Relaxed structures from a DFT study of Pt on Si's site at the Frank partial of interstitial type in Si (Fd-3m)

They can include metastable forms and reference structures, such as a clean host or a free molecule. Learned potentials proposed many of the starting structures, and made any amorphous part.

The defect in the dipole's cell (PtSi623), relaxed in r2SCAN:
624
Lattice="20.0514 -20.3168 -0.0005 20.2121 20.3168 -0.0013 0 0 15.3992" pbc="T T T"
Si 25.356 -12.395 0.021
Si 18.642 -9.764 0.016
Si 20.889 -9.021 0.039
Si 14.137 -6.76 0.039
Si 25.574 6.793 0.031
Si 18.801 9.021 0.04
Si 21.05 9.77 0.017
Si 14.334 12.402 0.024
Si 25.371 -10.052 0.061
Si 27.656 -9.524 0.107
Si 27.651 -7.142 0.126
Si 20.91 -6.673 0.081
Si 29.914 -6.558 0.138
Si 23.185 -5.995 0.105
Si 16.371 -5.893 0.066
Si 23.221 -3.627 0.148
Si 16.384 -3.514 0.119
Si 11.8 -2.808 0.119
Si 18.662 -2.737 0.132
Si 21.049 2.746 0.134
Pt 28.041 2.719 0.107
Si 23.333 3.527 0.127
Si 16.459 3.605 0.144
Si 23.343 5.909 0.066
Si 16.5 5.981 0.103
Si 9.778 6.561 0.134
Si 18.78 6.669 0.081
Si 12.043 7.143 0.123
Si 12.038 9.525 0.107
Si 14.322 10.058 0.062
Si 29.926 -4.161 0.187
Si 25.499 -2.943 0.181
Si 18.713 -0.365 0.197
Si 20.989 0.375 0.201
Si 14.17 2.896 0.171
Si 9.758 4.165 0.178
Si 25.484 -0.551 0.311
Si 14.177 0.475 0.282
Si 11.915 -0.292 0.426
Si 27.67 0.293 0.517
Si 8.298 -1.335 1.469
Si 31.356 1.365 1.462
Si 6.01 -1.133 1.593
Si 33.715 -1.108 1.649
Si 33.647 1.155 1.593
Si 19.739 -19.147 1.746
Si 35.828 -1.938 1.734
Si 5.95 1.128 1.651
Si 3.84 1.956 1.735
Si 37.804 1.979 1.728
Si 22.083 18.349 1.728
Si 19.935 19.158 1.746
Si 17.551 -15.996 1.83
Si 6.384 -4.763 1.836
Si 8.503 -3.63 1.836
Si 31.09 3.667 1.765
Si 33.253 4.785 1.803
Si 22.128 16.007 1.831
Si 24.115 -16.062 1.867
Si 19.747 -15.206 1.85
Si 26.442 -13.253 1.945
Si 13.072 -13.204 1.854
Si 19.749 -12.875 1.894
Si 15.259 -12.232 1.88
Si 21.985 -12.149 1.918
Si 15.268 -9.873 1.92
Si 10.81 -9.566 1.883
Si 17.497 -9.021 1.944
Si 10.855 -7.188 1.883
Si 33.323 -4.729 1.899
Si 35.618 -4.241 1.868
Si 26.787 3.528 1.942
Si 6.361 4.739 1.897
Si 26.752 5.998 1.923
Si 28.848 7.219 1.867
Si 22.2 9.029 1.944
Si 28.888 9.599 1.881
Si 24.427 9.888 1.918
Si 17.704 12.155 1.919
Si 24.433 12.247 1.882
Si 19.939 12.884 1.895
Si 26.613 13.228 1.86
Si 13.249 13.261 1.948
Si 19.933 15.215 1.851
Si 28.74 -10.442 2.035
Si 22.005 -9.815 1.961
Si 24.281 -9.191 1.989
Si 30.998 -7.494 2.047
Si 24.3 -6.83 2.027
Si 17.514 -6.659 1.988
Si 12.977 -6.027 1.968
Si 19.776 -5.888 2.01
Si 12.967 -3.591 2.034
Si 24.499 2.713 2.036
Si 19.924 5.892 2.008
Si 22.187 6.666 1.985
Si 15.392 6.828 2.025
Si 8.694 7.495 2.044
Si 15.411 9.191 1.988
Si 17.687 9.819 1.962
Si 10.955 10.444 2.036
Si 26.582 -6.217 2.058
Si 26.615 -3.816 2.097
Si 19.807 -3.524 2.055
Si 22.093 -2.8 2.076
Si 15.228 -2.734 2.051
Si 22.11 -0.423 2.139
Si 17.573 0.422 2.129
Si 17.603 2.799 2.072
Si 10.795 3.158 2.138
Si 19.894 3.528 2.053
Si 13.074 3.802 2.086
Si 13.111 6.209 2.051
Si 28.894 -3.177 2.158
Si 15.306 -0.338 2.18
Si 24.375 0.318 2.19
Si 28.784 -0.756 2.435
Si 10.878 0.72 2.426
Si 8.825 -0.066 3.331
Si 30.834 0.082 3.321
Si 5.032 -1.924 3.54
Si 34.635 1.94 3.536
Si 32.516 -1.58 3.57
Si 2.876 -1.158 3.643
Si 36.793 1.173 3.64
Si 7.151 1.598 3.571
Si 20.753 -18.344 3.675
Si 16.438 -15.23 3.75
Si 36.833 -1.141 3.658
Si 2.839 1.155 3.659
Si 34.471 4.232 3.724
Si 18.92 18.356 3.674
Si 20.826 -16.002 3.77
Si 23.044 -15.265 3.794
Si 23.076 -12.952 3.84
Si 16.424 -12.908 3.801
Si 18.639 -12.102 3.822
Si 11.954 -10.229 3.809
Si 14.114 -9.163 3.848
Si 9.707 -6.535 3.797
Si 5.179 -4.213 3.751
Si 9.726 -4.145 3.784
Si 32.24 -3.87 3.821
Si 7.446 3.882 3.819
Si 29.957 4.165 3.769
Si 29.985 6.559 3.787
Si 32.119 7.723 3.785
Si 25.593 9.16 3.832
Si 27.742 10.252 3.806
Si 21.051 12.11 3.823
Si 27.784 12.618 3.788
Si 23.264 12.919 3.803
Si 16.613 12.96 3.841
Si 23.225 15.242 3.761
Si 16.639 15.275 3.795
Si 18.855 16.013 3.771
Si 25.356 -12.396 3.871
Si 25.371 -10.054 3.911
Si 18.645 -9.761 3.866
Si 20.894 -9.014 3.889
Si 14.132 -6.771 3.889
Si 20.918 -6.663 3.931
Si 16.366 -5.899 3.917
Si 27.91 2.792 3.948
Si 23.344 5.899 3.907
Si 18.78 6.668 3.93
Si 25.584 6.753 3.863
Si 18.801 9.02 3.89
Si 21.05 9.769 3.865
Si 14.323 10.057 3.912
Si 14.334 12.401 3.873
Si 27.656 -9.526 3.958
Si 27.652 -7.146 3.978
Si 29.917 -6.567 3.993
Si 23.197 -5.977 3.955
Si 29.932 -4.175 4.043
Si 23.239 -3.602 3.998
Si 16.38 -3.519 3.97
Si 25.526 -2.897 4.029
Si 11.799 -2.809 3.969
Si 18.657 -2.741 3.984
Si 21.052 2.743 3.977
Si 14.17 2.896 4.021
Si 23.341 3.519 3.965
Si 16.458 3.605 3.994
Si 9.759 4.165 4.029
Si 16.5 5.981 3.953
Si 9.778 6.561 3.984
Si 12.043 7.143 3.973
Si 12.039 9.525 3.957
Si 25.515 -0.475 4.144
Si 18.706 -0.368 4.05
Si 20.98 0.372 4.054
Si 14.177 0.475 4.132
Si 11.915 -0.293 4.276
Si 27.781 0.277 4.292
Si 8.297 -1.335 5.318
Si 31.372 1.346 5.315
Si 6.01 -1.133 5.442
Si 33.662 1.149 5.442
Si 33.724 -1.113 5.497
Si 5.95 1.128 5.501
Si 19.738 -19.147 5.595
Si 35.835 -1.944 5.583
Si 3.839 1.955 5.585
Si 37.802 1.979 5.575
Si 22.081 18.35 5.576
Si 19.933 19.158 5.594
Si 24.115 -16.062 5.716
Si 17.544 -15.995 5.67
Si 19.742 -15.205 5.694
Si 13.077 -13.206 5.706
Si 19.75 -12.874 5.742
Si 15.26 -12.231 5.73
Si 10.808 -9.57 5.733
Si 10.855 -7.191 5.732
Si 6.384 -4.764 5.685
Si 33.325 -4.729 5.749
Si 35.62 -4.245 5.718
Si 8.502 -3.631 5.685
Si 31.182 3.646 5.67
Si 6.36 4.739 5.747
Si 33.297 4.784 5.676
Si 28.842 7.213 5.725
Si 28.887 9.594 5.73
Si 24.435 12.237 5.725
Si 19.939 12.882 5.744
Si 26.613 13.226 5.708
Si 19.933 15.214 5.7
Si 22.126 16.008 5.679
Si 26.442 -13.253 5.795
Si 21.986 -12.147 5.767
Si 15.271 -9.873 5.77
Si 22.008 -9.812 5.811
Si 24.284 -9.186 5.838
Si 17.499 -9.019 5.794
Si 17.517 -6.657 5.838
Si 12.976 -6.029 5.817
Si 26.727 6.037 5.807
Si 22.191 6.66 5.832
Si 22.202 9.024 5.79
Si 15.412 9.191 5.839
Si 17.687 9.819 5.812
Si 24.432 9.873 5.76
Si 17.704 12.155 5.769
Si 13.25 13.261 5.798
Si 28.74 -10.443 5.886
Si 31 -7.497 5.901
Si 24.305 -6.823 5.876
Si 26.585 -6.206 5.905
Si 19.779 -5.884 5.859
Si 26.621 -3.799 5.944
Si 12.966 -3.592 5.884
Si 19.811 -3.52 5.904
Si 22.099 -2.792 5.926
Si 15.227 -2.735 5.902
Si 24.474 2.739 5.908
Si 17.606 2.798 5.921
Si 19.899 3.527 5.902
Si 26.728 3.6 5.876
Si 13.076 3.802 5.938
Si 19.926 5.89 5.856
Si 13.112 6.209 5.901
Si 15.393 6.827 5.875
Si 8.695 7.495 5.895
Si 10.956 10.442 5.888
Si 28.899 -3.158 6
Si 22.124 -0.415 5.985
Si 15.304 -0.339 6.031
Si 24.391 0.343 6.041
Si 17.571 0.422 5.982
Si 10.796 3.158 5.988
Si 28.812 -0.722 6.294
Si 10.879 0.72 6.276
Si 8.824 -0.065 7.18
Si 30.861 0.082 7.188
Si 5.03 -1.923 7.389
Si 32.532 -1.584 7.423
Si 7.15 1.598 7.42
Si 34.642 1.939 7.389
Si 20.75 -18.344 7.525
Si 2.874 -1.158 7.492
Si 36.835 -1.143 7.508
Si 2.837 1.155 7.509
Si 36.798 1.171 7.491
Si 18.922 18.354 7.524
Si 20.821 -16.001 7.616
Si 23.041 -15.264 7.642
Si 16.462 -15.228 7.607
Si 16.429 -12.906 7.65
Si 9.706 -6.535 7.646
Si 5.178 -4.212 7.598
Si 9.726 -4.145 7.633
Si 29.966 4.168 7.622
Si 34.507 4.23 7.589
Si 29.99 6.56 7.64
Si 32.123 7.724 7.634
Si 27.784 12.618 7.637
Si 23.265 12.915 7.647
Si 23.225 15.239 7.607
Si 16.64 15.273 7.647
Si 18.856 16.012 7.621
Si 23.077 -12.951 7.689
Si 25.357 -12.394 7.72
Si 18.642 -12.099 7.671
Si 11.955 -10.228 7.659
Si 18.648 -9.759 7.715
Si 14.116 -9.162 7.697
Si 20.896 -9.011 7.739
Si 14.134 -6.77 7.738
Si 32.244 -3.871 7.672
Si 7.445 3.882 7.669
Si 25.57 6.782 7.731
Si 18.803 9.018 7.739
Si 25.585 9.177 7.694
Si 21.053 9.765 7.714
Si 27.742 10.254 7.655
Si 21.052 12.107 7.672
Si 14.335 12.402 7.724
Si 16.614 12.959 7.692
Si 25.372 -10.051 7.761
Si 27.657 -9.522 7.807
Si 27.653 -7.139 7.826
Si 20.921 -6.66 7.781
Si 29.917 -6.557 7.84
Si 23.2 -5.973 7.804
Si 16.368 -5.898 7.766
Si 23.243 -3.596 7.848
Si 16.382 -3.517 7.819
Si 11.799 -2.809 7.818
Si 18.661 -2.738 7.833
Si 21.047 2.748 7.837
Si 27.904 2.82 7.829
Si 23.326 3.529 7.83
Si 16.466 3.605 7.847
Si 23.337 5.908 7.766
Si 16.503 5.98 7.803
Si 9.779 6.561 7.834
Si 18.784 6.667 7.78
Si 12.043 7.143 7.824
Si 12.039 9.524 7.809
Si 14.323 10.058 7.762
Si 29.933 -4.159 7.891
Si 25.53 -2.889 7.878
Si 18.713 -0.366 7.899
Si 20.989 0.375 7.903
Si 14.175 2.896 7.872
Si 9.758 4.164 7.878
Si 25.521 -0.466 7.994
Si 14.177 0.475 7.983
Si 11.915 -0.292 8.126
Si 27.78 0.3 8.143
Si 8.297 -1.334 9.167
Si 31.382 1.353 9.177
Si 6.008 -1.133 9.292
Si 33.67 1.15 9.296
Si 19.738 -19.148 9.446
Si 35.838 -1.944 9.436
Si 33.729 -1.112 9.354
Si 5.949 1.128 9.35
Si 3.838 1.956 9.434
Si 37.802 1.978 9.428
Si 22.082 18.347 9.426
Si 19.935 19.157 9.445
Si 17.555 -15.996 9.527
Si 19.75 -15.204 9.548
Si 6.382 -4.76 9.532
Si 8.501 -3.628 9.534
Si 31.197 3.653 9.518
Si 33.31 4.788 9.524
Si 19.934 15.214 9.55
Si 22.129 16.005 9.528
Si 24.112 -16.062 9.565
Si 26.442 -13.253 9.645
Si 13.083 -13.202 9.554
Si 19.753 -12.873 9.592
Si 15.265 -12.228 9.578
Si 21.987 -12.145 9.617
Si 15.274 -9.87 9.618
Si 10.81 -9.566 9.582
Si 17.502 -9.016 9.643
Si 10.856 -7.188 9.58
Si 33.324 -4.728 9.602
Si 35.62 -4.245 9.569
Si 6.358 4.739 9.596
Si 28.846 7.221 9.575
Si 22.2 9.028 9.645
Si 28.889 9.6 9.579
Si 24.425 9.891 9.613
Si 17.705 12.154 9.619
Si 24.431 12.249 9.578
Si 19.94 12.882 9.593
Si 26.611 13.233 9.554
Si 13.249 13.262 9.649
Si 28.74 -10.442 9.734
Si 22.009 -9.81 9.66
Si 24.285 -9.184 9.687
Si 24.307 -6.82 9.726
Si 17.519 -6.655 9.687
Si 12.978 -6.027 9.666
Si 19.781 -5.881 9.709
Si 12.968 -3.59 9.733
Si 19.926 5.892 9.711
Si 26.729 6.052 9.665
Si 22.189 6.664 9.69
Si 15.393 6.828 9.724
Si 8.695 7.496 9.743
Si 15.412 9.191 9.688
Si 17.688 9.818 9.661
Si 10.955 10.446 9.737
Si 30.998 -7.49 9.75
Si 26.587 -6.202 9.754
Si 26.623 -3.793 9.795
Si 19.814 -3.517 9.753
Si 22.102 -2.788 9.776
Si 15.229 -2.733 9.751
Si 22.13 -0.411 9.835
Si 17.576 0.423 9.832
Si 24.485 2.747 9.767
Si 17.613 2.799 9.778
Si 10.795 3.158 9.837
Si 19.909 3.529 9.766
Si 26.738 3.617 9.76
Si 13.076 3.802 9.786
Si 13.112 6.208 9.751
Si 28.899 -3.146 9.851
Si 15.308 -0.337 9.88
Si 24.397 0.35 9.894
Si 10.877 0.721 10.125
Si 28.81 -0.706 10.15
Si 8.824 -0.065 11.03
Si 30.858 0.093 11.048
Si 5.032 -1.924 11.239
Si 34.641 1.94 11.246
Si 32.527 -1.579 11.274
Si 2.875 -1.159 11.342
Si 36.796 1.171 11.343
Si 7.15 1.598 11.27
Si 20.752 -18.344 11.375
Si 36.835 -1.142 11.361
Si 2.839 1.154 11.359
Si 34.505 4.232 11.443
Si 18.922 18.354 11.376
Si 20.825 -16.002 11.47
Si 23.043 -15.264 11.494
Si 16.462 -15.227 11.459
Si 23.076 -12.951 11.539
Si 16.432 -12.905 11.499
Si 18.644 -12.099 11.52
Si 11.959 -10.221 11.507
Si 14.119 -9.158 11.546
Si 9.707 -6.529 11.493
Si 5.18 -4.213 11.45
Si 9.726 -4.141 11.482
Si 32.239 -3.866 11.523
Si 7.444 3.882 11.518
Si 29.985 4.181 11.465
Si 29.996 6.574 11.49
Si 32.129 7.732 11.481
Si 25.583 9.194 11.542
Si 27.739 10.27 11.498
Si 21.052 12.111 11.523
Si 27.782 12.631 11.483
Si 23.264 12.92 11.501
Si 16.614 12.96 11.541
Si 23.225 15.242 11.46
Si 16.64 15.274 11.497
Si 18.857 16.011 11.471
Si 25.357 -12.394 11.57
Si 25.372 -10.051 11.61
Si 18.649 -9.758 11.564
Si 20.897 -9.01 11.588
Si 14.135 -6.766 11.587
Si 20.922 -6.659 11.63
Si 16.37 -5.895 11.615
Si 23.345 5.912 11.623
Si 18.781 6.669 11.632
Si 25.569 6.804 11.578
Si 18.801 9.02 11.59
Si 21.05 9.77 11.566
Si 14.323 10.058 11.611
Si 14.335 12.402 11.574
Si 27.657 -9.522 11.655
Si 27.652 -7.141 11.674
Si 29.914 -6.551 11.691
Si 23.201 -5.972 11.654
Si 29.926 -4.15 11.746
Si 23.245 -3.596 11.698
Si 16.384 -3.515 11.668
Si 25.53 -2.887 11.73
Si 11.799 -2.807 11.667
Si 18.663 -2.736 11.682
Si 18.718 -0.363 11.749
Si 21.075 2.75 11.701
Si 27.935 2.83 11.712
Si 14.171 2.896 11.72
Si 23.373 3.532 11.706
Si 16.459 3.605 11.695
Si 9.758 4.165 11.727
Si 16.501 5.981 11.653
Si 9.778 6.561 11.683
Si 12.043 7.143 11.672
Si 12.039 9.525 11.657
Si 25.522 -0.462 11.849
Si 20.997 0.378 11.755
Si 14.177 0.476 11.832
Si 11.915 -0.291 11.975
Si 27.779 0.308 12.01
Si 8.297 -1.335 13.018
Si 31.367 1.369 13.041
Si 6.009 -1.133 13.142
Si 33.656 1.154 13.15
Si 33.722 -1.109 13.206
Si 5.95 1.128 13.2
Si 19.739 -19.147 13.296
Si 35.833 -1.941 13.287
Si 3.839 1.955 13.284
Si 37.804 1.979 13.278
Si 22.083 18.349 13.277
Si 19.935 19.158 13.296
Si 24.114 -16.062 13.416
Si 17.552 -15.996 13.38
Si 19.748 -15.205 13.4
Si 13.088 -13.196 13.401
Si 19.75 -12.874 13.443
Si 15.269 -12.225 13.426
Si 10.815 -9.552 13.428
Si 10.857 -7.179 13.428
Si 6.384 -4.762 13.385
Si 33.323 -4.728 13.45
Si 35.619 -4.243 13.418
Si 8.503 -3.63 13.385
Si 31.177 3.679 13.384
Si 6.36 4.739 13.446
Si 33.306 4.795 13.377
Si 28.852 7.265 13.415
Si 28.89 9.631 13.42
Si 24.432 12.249 13.431
Si 19.939 12.883 13.445
Si 26.614 13.229 13.408
Si 19.933 15.215 13.401
Si 22.128 16.007 13.38
Si 26.441 -13.253 13.494
Si 21.986 -12.148 13.467
Si 15.274 -9.868 13.468
Si 22.007 -9.813 13.51
Si 24.283 -9.188 13.536
Si 17.502 -9.016 13.492
Si 17.519 -6.653 13.536
Si 12.98 -6.022 13.515
Si 26.745 6.088 13.503
Si 22.187 6.668 13.54
Si 22.199 9.031 13.495
Si 15.411 9.192 13.538
Si 17.687 9.82 13.512
Si 24.426 9.892 13.468
Si 17.705 12.155 13.469
Si 13.249 13.262 13.498
Si 28.74 -10.441 13.584
Si 30.998 -7.492 13.597
Si 24.303 -6.825 13.575
Si 26.585 -6.209 13.602
Si 19.781 -5.881 13.558
Si 26.617 -3.805 13.644
Si 12.968 -3.588 13.582
Si 19.815 -3.516 13.602
Si 22.103 -2.788 13.626
Si 15.229 -2.732 13.6
Si 17.605 2.799 13.622
Si 19.897 3.529 13.606
Si 13.074 3.802 13.635
Si 19.924 5.893 13.56
Si 13.111 6.209 13.6
Si 15.392 6.828 13.574
Si 8.694 7.496 13.593
Si 10.955 10.445 13.585
Si 28.887 -3.135 13.708
Si 22.14 -0.407 13.687
Si 15.307 -0.337 13.729
Si 17.574 0.423 13.679
Si 24.565 2.752 13.66
Si 10.794 3.158 13.687
Si 26.864 3.682 13.685
Si 24.414 0.346 13.761
Si 28.755 -0.684 14.044
Si 10.878 0.72 13.975
Si 8.824 -0.066 14.881
Si 30.831 0.086 14.893
Si 5.032 -1.924 15.09
Si 32.513 -1.58 15.121
Si 7.151 1.598 15.12
Si 34.64 1.94 15.094
Si 20.753 -18.344 15.225
Si 2.877 -1.158 15.193
Si 36.834 -1.141 15.21
Si 2.84 1.155 15.209
Si 36.796 1.172 15.192
Si 18.921 18.355 15.225
Si 20.825 -16.002 15.32
Si 23.043 -15.265 15.344
Si 16.455 -15.229 15.311
Si 9.708 -6.533 15.346
Si 5.18 -4.213 15.301
Si 9.727 -4.144 15.334
Si 34.495 4.231 15.294
Si 29.865 4.298 15.253
Si 30.026 6.637 15.322
Si 32.15 7.767 15.327
Si 27.785 12.623 15.339
Si 23.225 15.242 15.311
Si 16.638 15.276 15.346
Si 18.855 16.012 15.321
Si 23.076 -12.951 15.389
Si 16.425 -12.908 15.351
Si 18.638 -12.104 15.371
Si 11.966 -10.199 15.355
Si 14.124 -9.148 15.396
Si 32.238 -3.869 15.371
Si 7.445 3.882 15.368
Si 25.586 9.186 15.396
Si 27.744 10.259 15.356
Si 21.051 12.111 15.373
Si 23.264 12.92 15.353
Si 16.613 12.961 15.391
